Relaxed surfaces of Ca5Bi3 (P63/mcm)

Miller indices refer to the conventional cell with roughly a = 9.1 Å, c = 7.0 Å. A slab's termination, or an adsorbate's site, needn't be the most stable one. Unless it was free, the lattice is the bulk crystal's, which may come from another functional.

A (0001) slab (12 Bi and 20 Ca atoms, net moment 1.1 μB), relaxed in r2SCAN+rVV10:
32
Lattice="9.1607 0 0 -4.5804 7.9334 0 0 0 29.1283" pbc="T T F"
Ca 0 5.289 7.657
Bi -1.711 3.12 9.149
Bi 2.734 4.891 9.149
Bi -1.023 7.856 9.149
Ca 6.823 0.036 9.609
Ca 1.2 2.007 9.609
Ca 5.718 5.891 9.609
Ca 4.58 2.644 10.776
Ca 0 5.289 11.079
Bi 5.577 0.028 12.804
Ca -1.131 1.986 12.82
Bi 1.817 3.09 12.804
Bi 6.348 4.815 12.804
Ca 3.426 5.961 12.82
Ca -2.295 7.92 12.82
Ca 4.58 2.644 14.506
Ca 0 5.289 14.622
Ca 6.875 0.014 16.308
Ca 1.155 1.972 16.308
Bi -1.767 3.118 16.325
Bi 2.764 4.844 16.325
Ca 5.711 5.947 16.308
Bi -0.996 7.905 16.325
Ca 4.58 2.644 18.05
Ca 0 5.289 18.352
Ca -1.138 2.042 19.52
Ca 3.381 5.927 19.52
Ca -2.243 7.898 19.52
Bi 5.603 0.078 19.979
Bi 1.846 3.042 19.979
Bi 6.292 4.814 19.979
Ca 4.58 2.644 21.471

A (10-12) slab (24 Bi and 40 Ca atoms), relaxed in r2SCAN+rVV10:
64
Lattice="9.1607 0 0 0 17.3642 0 0 0 27.1993" pbc="T T F"
Bi 1.598 6.324 7.536
Bi 2.982 15.006 7.536
Ca 4.316 0.402 8.099
Ca 0.264 9.084 8.099
Ca 7.992 5.347 8.328
Ca 5.749 14.029 8.328
Bi 5.508 3.457 8.647
Bi 8.233 12.139 8.647
Ca 4.34 6.689 9.043
Ca 0.24 15.371 9.043
Ca 2.31 3.743 9.05
Ca 2.27 12.425 9.05
Ca 7.96 1.921 9.897
Ca 5.781 10.603 9.897
Bi 1.735 0.822 10.039
Bi 2.846 9.504 10.039
Bi 7.234 7.8 10.305
Bi 6.507 16.482 10.305
Ca 1.091 6.801 11.008
Ca 3.489 15.483 11.008
Ca 4.567 1.863 11.428
Ca 0.013 10.545 11.428
Bi 3.525 5.033 12.019
Ca 6.798 5.017 11.956
Bi 1.056 13.715 12.019
Ca 6.943 13.699 11.956
Ca 4.593 8.116 12.472
Ca 9.148 16.798 12.472
Ca 1.092 3.163 12.621
Ca 3.489 11.845 12.621
Bi 7.342 2.152 13.247
Bi 6.399 10.834 13.247
Bi 2.762 0.629 13.952
Bi 1.818 9.311 13.952
Ca 8.069 8.3 14.578
Ca 5.672 16.982 14.578
Ca 4.568 3.347 14.728
Ca 0.012 12.029 14.728
Ca 2.362 6.446 15.243
Bi 5.636 6.43 15.18
Ca 2.218 15.128 15.243
Bi 8.105 15.112 15.18
Ca 9.148 0.918 15.771
Ca 4.594 9.6 15.771
Ca 8.07 4.662 16.191
Ca 5.671 13.344 16.191
Bi 1.927 3.663 16.894
Bi 2.654 12.345 16.894
Bi 6.315 1.958 17.16
Bi 7.426 10.641 17.16
Ca 3.38 0.86 17.303
Ca 1.2 9.542 17.303
Ca 6.851 7.72 18.149
Ca 6.891 16.402 18.149
Ca 4.821 4.774 18.156
Ca 8.92 13.456 18.156
Bi 3.653 8.006 18.552
Bi 0.927 16.688 18.552
Ca 1.169 6.116 18.872
Ca 3.412 14.798 18.872
Ca 8.896 2.379 19.1
Ca 4.845 11.061 19.1
Bi 7.562 5.139 19.663
Bi 6.179 13.821 19.663

A (10-10) slab (12 Bi and 20 Ca atoms, net moment 3.9 μB), relaxed in r2SCAN+rVV10 with the first 12 atoms held:
32
Lattice="7.0542 0 0 0 9.1607 0 0 0 28.9052" pbc="T T F"
Bi 1.764 2.796 12.353
Bi 5.291 6.364 12.353
Ca 0 0 12.799
Ca 3.527 0 12.799
Ca 5.291 3.436 13.462
Ca 1.764 5.724 13.462
Bi 5.291 1.012 15.443
Ca 1.764 2.292 15.443
Ca 5.291 6.869 15.443
Bi 1.764 8.148 15.443
Ca 5.291 3.436 17.425
Ca 1.764 5.724 17.425
Ca 5.291 2.822 7.341
Ca 1.764 6.339 7.341
Bi 1.764 3.269 7.434
Bi 5.291 5.891 7.434
Ca 1.764 1.199 9.613
Ca 5.291 7.962 9.613
Ca 0 4.58 10.079
Ca 3.527 4.58 10.079
Bi 5.291 1.773 10.459
Bi 1.764 7.388 10.459
Ca 0 0 18.131
Ca 3.527 0 18.131
Bi 1.764 2.806 18.49
Bi 5.291 6.355 18.49
Bi 5.291 1.756 20.51
Bi 1.764 7.405 20.51
Ca 0 4.58 20.696
Ca 3.527 4.58 20.696
Ca 1.764 1.289 21.29
Ca 5.291 7.871 21.29

A (21-31) slab (24 Bi and 40 Ca atoms, net moment 5.9 μB), relaxed in r2SCAN+rVV10:
64
Lattice="11.562 0 0 4.9787 16.0679 0 0 0 26.2182" pbc="T T F"
Bi 5.541 0.048 7.559
Ca 13.25 14.255 7.635
Bi 10.688 0.385 7.877
Ca 5.939 10.334 7.851
Ca 7.189 15.46 7.933
Ca 8.572 7.285 8.385
Bi 14.645 11.38 8.551
Ca 11.758 5.752 8.731
Ca 8.07 1.413 9.373
Bi 7.157 12.74 9.433
Ca 4.233 2.027 9.59
Ca 2.854 8.337 9.862
Bi 9.206 4.475 10.021
Ca 15.956 14.302 10.137
Bi 2.853 4.855 10.158
Bi 6.106 8.028 10.158
Ca 11.774 2.312 10.305
Bi 11.091 8.426 10.346
Ca 9.967 14.615 10.271
Ca 8.782 10.497 10.607
Ca 6.143 4.866 10.884
Ca 12.803 11.609 10.985
Ca 4.947 10.859 11.33
Bi 2.358 0.264 11.405
Bi 6.269 1.646 12.091
Ca 8.634 7.011 12.196
Ca 12.61 6.27 12.479
Ca 7.143 13.313 12.645
Bi 10.475 12.756 12.731
Ca 12.888 15.18 12.828
Ca 3.543 3.336 13.118
Ca 9.369 3.411 13.1
Bi 14.051 9.409 13.059
Bi 15.401 13.406 13.159
Ca 5.002 7.635 13.39
Bi 7.415 10.058 13.487
Ca 10.748 9.502 13.573
Ca 0.302 0.477 13.739
Ca 9.257 15.804 14.022
Bi 6.643 5.101 14.127
Bi 10.554 6.483 14.813
Ca 12.943 11.956 14.888
Ca 5.087 11.206 15.233
Ca 6.768 1.881 15.334
Ca 9.108 12.318 15.611
Ca 12.699 4.435 15.913
Ca 7.924 8.2 15.947
Bi 6.799 14.388 15.872
Bi 10.058 1.892 16.06
Ca 13.497 8.512 16.081
Bi 11.784 14.787 16.06
Bi 3.706 2.272 16.198
Ca 15.036 14.477 16.357
Ca 8.678 4.72 16.628
Ca 4.841 5.333 16.845
Bi 10.733 10.074 16.785
Ca 1.154 0.995 17.487
Bi 14.807 11.435 17.667
Ca 9.318 15.53 17.834
Bi 2.224 6.362 18.342
Ca 10.702 7.355 18.286
Ca 11.952 12.481 18.368
Ca 4.641 8.559 18.584
Bi 7.37 6.699 18.659

A (11-21) slab (18 Bi and 30 Ca atoms, net moment 2 μB), relaxed in r2SCAN+rVV10 with the first 22 atoms held:
48
Lattice="11.562 0 0 0.6748 11.5423 0 0 0 26.5464" pbc="T T F"
Ca 4.304 0.424 11.352
Ca 0.675 4.272 11.352
Ca 8.438 5.235 11.352
Ca 5.719 8.118 11.352
Ca 11.497 8.12 11.353
Ca 8.777 11.003 11.353
Ca 0.505 0.477 12.314
Bi 9.747 2.536 12.737
Bi 3.101 9.583 12.737
Bi 3.164 2.985 13.162
Ca 6.456 2.454 13.273
Ca 2.827 6.302 13.273
Bi 6.118 5.771 13.384
Bi 11.097 6.22 13.809
Bi 6.857 10.715 13.809
Ca 8.777 8.279 14.232
Ca 3.564 0.637 15.195
Ca 9.348 0.636 15.193
Ca 0.844 3.52 15.195
Ca 8.608 4.484 15.194
Ca 4.979 8.331 15.194
Ca 1.18 9.295 15.193
Ca 7.67 0.093 7.704
Ca 4.453 1.288 7.793
Ca 1.502 4.724 7.955
Bi 5.955 9.895 8.737
Ca 8.662 8.045 8.795
Bi 10.275 5.386 8.875
Bi 10.95 10.456 9.065
Ca 2.667 9.832 9.312
Bi 1.872 1.847 9.376
Ca 10.066 2.228 9.469
Bi 6.785 2.268 9.898
Bi 2.734 6.695 10.026
Ca 4.521 4.264 10.58
Ca 4.761 4.492 15.966
Bi 6.549 2.061 16.521
Bi 2.497 6.488 16.648
Ca 10.779 6.528 17.078
Bi 7.411 6.909 17.17
Ca 7.29 10.466 17.234
Bi 10.569 9.842 17.481
Bi 10.57 3.369 17.671
Ca 0.62 0.71 17.752
Bi 4.002 10.403 17.809
Ca 7.78 4.031 18.591
Ca 4.83 7.467 18.754
Ca 1.612 8.663 18.843

A (22-41) slab (30 Bi and 50 Ca atoms, net moment 6 μB), relaxed in r2SCAN+rVV10:
80
Lattice="15.8668 0 0 7.9334 14.8332 0 0 0 25.9113" pbc="T T F"
Bi 10.965 9.237 7.602
Bi 20.89 9.46 7.589
Ca 7.971 8.583 7.826
Ca 12.991 14.614 7.766
Ca 10.178 12.241 7.991
Bi 7.966 5.315 8.131
Ca 21.387 12.656 8.159
Ca 10.188 3.077 8.552
Bi 7.815 0.904 8.784
Ca 5.648 3.302 8.757
Ca 13.716 9.315 9.007
Ca 18.097 9.389 8.958
Ca 5.317 6.806 9.413
Bi 12.927 1.16 9.54
Ca 10.611 6.673 9.474
Ca 15.882 12.596 9.473
Bi 3.001 1.311 9.584
Bi 12.765 12.349 9.844
Bi 18.909 12.353 9.891
Ca 13.606 4.368 10.071
Ca 18.211 4.583 10.2
Bi 7.949 12.278 10.258
Ca 15.888 0.86 10.371
Ca 5.401 10.097 10.744
Ca 10.482 10.04 10.767
Ca 10.111 0.464 11.013
Bi 7.94 8.146 11.217
Ca 5.819 0.621 11.276
Ca 7.952 4.832 11.342
Bi 18.875 7.834 11.709
Bi 10.927 4.092 11.766
Bi 12.853 7.844 11.765
Bi 5.004 4.098 11.913
Ca 10.558 13.439 11.946
Ca 21.172 13.424 11.932
Bi 15.876 3.966 12.262
Ca 15.868 7.685 12.456
Ca 13.754 11.289 12.54
Ca 17.995 11.286 12.574
Ca 13.194 1.92 12.899
Ca 2.673 1.961 13.012
Ca 5.805 7.428 13.338
Ca 10.046 7.424 13.371
Ca 7.932 11.029 13.455
Bi 7.925 14.748 13.65
Ca 13.242 5.275 13.965
Ca 18.495 5.29 13.98
Bi 18.796 14.616 13.998
Bi 10.947 10.87 14.146
Bi 12.873 14.622 14.145
Bi 20.792 10.88 14.202
Ca 10.048 3.259 14.635
Ca 15.848 13.882 14.569
Bi 15.86 10.568 14.694
Ca 5.755 3.417 14.898
Ca 13.319 8.674 15.144
Ca 18.399 8.617 15.167
Ca 15.845 3.021 15.541
Bi 15.851 6.436 15.653
Ca 21.456 14.131 15.712
Ca 10.194 14.346 15.84
Bi 4.891 6.361 16.021
Bi 11.036 6.365 16.068
Bi 12.865 2.57 16.327
Bi 2.94 2.72 16.371
Ca 7.918 6.117 16.438
Ca 13.189 12.041 16.438
Ca 18.483 11.908 16.498
Ca 10.085 9.399 16.905
Ca 5.703 9.325 16.954
Bi 8.052 2.977 17.127
Ca 10.219 0.579 17.155
Ca 5.678 0.804 17.359
Ca 18.28 6.058 17.752
Bi 15.834 13.399 17.781
Ca 13.623 6.473 17.921
Ca 10.809 4.1 18.145
Ca 15.829 10.131 18.085
Bi 18.777 9.254 18.323
Bi 12.836 9.477 18.309

A (11-22) slab (24 Bi and 40 Ca atoms, net moment 3.9 μB), relaxed in r2SCAN+rVV10:
64
Lattice="11.562 0 0 0 15.8668 0 0 0 24.9628" pbc="T T F"
Bi 8.345 0 7.739
Bi 7.38 4.859 7.918
Bi 7.38 11.008 7.918
Ca 2.568 1.957 8.021
Ca 2.568 13.91 8.021
Ca 9.892 2.744 8.055
Ca 9.892 13.123 8.055
Ca 4.271 5.266 8.274
Ca 4.271 10.6 8.274
Bi 1.03 4.746 8.394
Bi 1.03 11.121 8.394
Ca 7.455 7.933 8.451
Ca 1.272 7.933 8.568
Bi 0.474 0 9.062
Ca 6.547 2.002 9.211
Ca 6.547 13.865 9.211
Bi 4.434 7.933 9.963
Ca 10.285 5.889 10.383
Ca 10.285 9.978 10.383
Bi 4.014 3.074 10.824
Bi 4.014 12.792 10.824
Ca 9.371 0 10.987
Ca 6.487 5.3 11.027
Ca 6.487 10.567 11.027
Ca 0.632 2.63 11.065
Ca 0.632 13.237 11.065
Ca 3.583 0 11.162
Bi 8.949 3.086 11.435
Bi 8.949 12.781 11.435
Ca 2.622 5.936 11.713
Ca 2.622 9.931 11.713
Bi 8.32 7.933 11.828
Bi 0.963 0 13.135
Ca 6.66 1.998 13.249
Ca 6.66 13.869 13.249
Bi 0.334 4.848 13.528
Bi 0.334 11.019 13.528
Ca 5.7 7.933 13.801
Ca 2.796 2.634 13.935
Ca 8.65 5.304 13.898
Ca 8.65 10.563 13.898
Ca 2.796 13.233 13.935
Ca 11.473 7.933 13.976
Bi 5.269 4.859 14.139
Bi 5.269 11.008 14.139
Ca 10.559 2.044 14.58
Ca 10.559 13.823 14.58
Bi 4.848 0 14.999
Ca 2.735 5.931 15.751
Ca 2.735 9.936 15.751
Bi 8.808 7.933 15.9
Ca 8.01 0 16.395
Ca 1.828 0 16.512
Bi 8.253 3.188 16.569
Bi 8.253 12.679 16.569
Ca 5.012 2.667 16.689
Ca 5.012 13.2 16.689
Ca 10.952 5.189 16.908
Ca 6.715 5.976 16.942
Ca 6.715 9.89 16.942
Ca 10.952 10.677 16.908
Bi 1.903 3.075 17.045
Bi 1.903 12.792 17.045
Bi 0.937 7.933 17.224

A (30-31) slab (30 Bi and 50 Ca atoms, net moment 4.4 μB), relaxed in r2SCAN+rVV10:
80
Lattice="9.1607 0 0 4.5804 22.6007 0 0 0 27.4042" pbc="T T F"
Ca 5.099 2.194 7.544
Ca 1.297 4.559 7.692
Bi 7.32 19.903 7.788
Bi 3.438 11.663 8.177
Ca 6.422 12.239 8.185
Bi 7.479 4.071 8.474
Ca 10.115 19.352 8.795
Bi 11.143 22.376 8.793
Ca 4.61 5.592 8.854
Ca 7.848 7.512 8.906
Ca 4.554 20.494 8.891
Ca 12.04 14.742 9.171
Bi 5.943 14.996 9.458
Bi 1.748 7.142 9.66
Ca 4.455 9.052 9.78
Ca 9.005 1.446 9.936
Bi 2.83 2.836 9.864
Ca 8.064 22.092 10.001
Ca 10.401 10.9 10.105
Ca 6.678 18.051 10.297
Bi 12.498 18.03 10.498
Bi 7.394 10.505 10.771
Ca 5.727 3.023 11.301
Ca 9.188 4.742 11.253
Ca 4.612 12.273 11.259
Bi 6.324 6.579 11.534
Ca 7.973 14.11 11.475
Ca 11.444 21.512 11.827
Bi 5.558 21.486 11.891
Bi 10.949 13.848 12.135
Ca 9.17 8.062 12.429
Ca 4.604 15.584 12.43
Ca 3.413 6.422 12.554
Ca 10.336 17.491 12.591
Bi 2.82 9.841 12.697
Ca 2.288 2.06 12.968
Bi 8.138 2.19 13.086
Bi 7.372 17.193 13.36
Ca 4.527 18.913 13.603
Ca 5.787 9.517 13.656
Ca 7.954 20.724 13.748
Ca 9.214 11.328 13.801
Bi 6.369 13.049 14.044
Bi 10.184 5.451 14.318
Ca 6.872 5.581 14.436
Bi 10.921 20.401 14.708
Ca 5.748 1.219 14.85
Ca 3.405 12.75 14.814
Ca 9.137 14.657 14.975
Ca 4.571 22.18 14.975
Bi 11.953 16.394 15.269
Bi 8.183 8.755 15.513
Ca 2.297 8.73 15.578
Bi 2.837 1.062 15.871
Ca 5.768 16.132 15.929
Ca 3.433 4.618 16.103
Ca 9.129 17.969 16.146
Ca 9.134 2.899 16.151
Bi 6.347 19.737 16.634
Bi 10.404 12.212 16.907
Ca 7.063 12.191 17.107
Ca 12.501 19.342 17.299
Ca 5.677 8.149 17.403
Bi 6.331 4.804 17.54
Ca 9.317 6.195 17.468
Ca 9.286 21.189 17.625
Bi 7.413 0.499 17.744
Bi 7.798 15.246 17.946
Ca 10.862 15.5 18.233
Ca 1.313 0.129 18.498
Ca 4.55 2.049 18.55
Ca 9.187 9.748 18.513
Bi 2.598 7.866 18.611
Ca 3.626 10.889 18.609
Bi 1.682 3.57 18.93
Ca 7.319 18.003 19.219
Bi 10.304 18.578 19.227
Bi 6.421 10.338 19.616
Ca 7.863 3.082 19.712
Ca 4.062 5.447 19.86
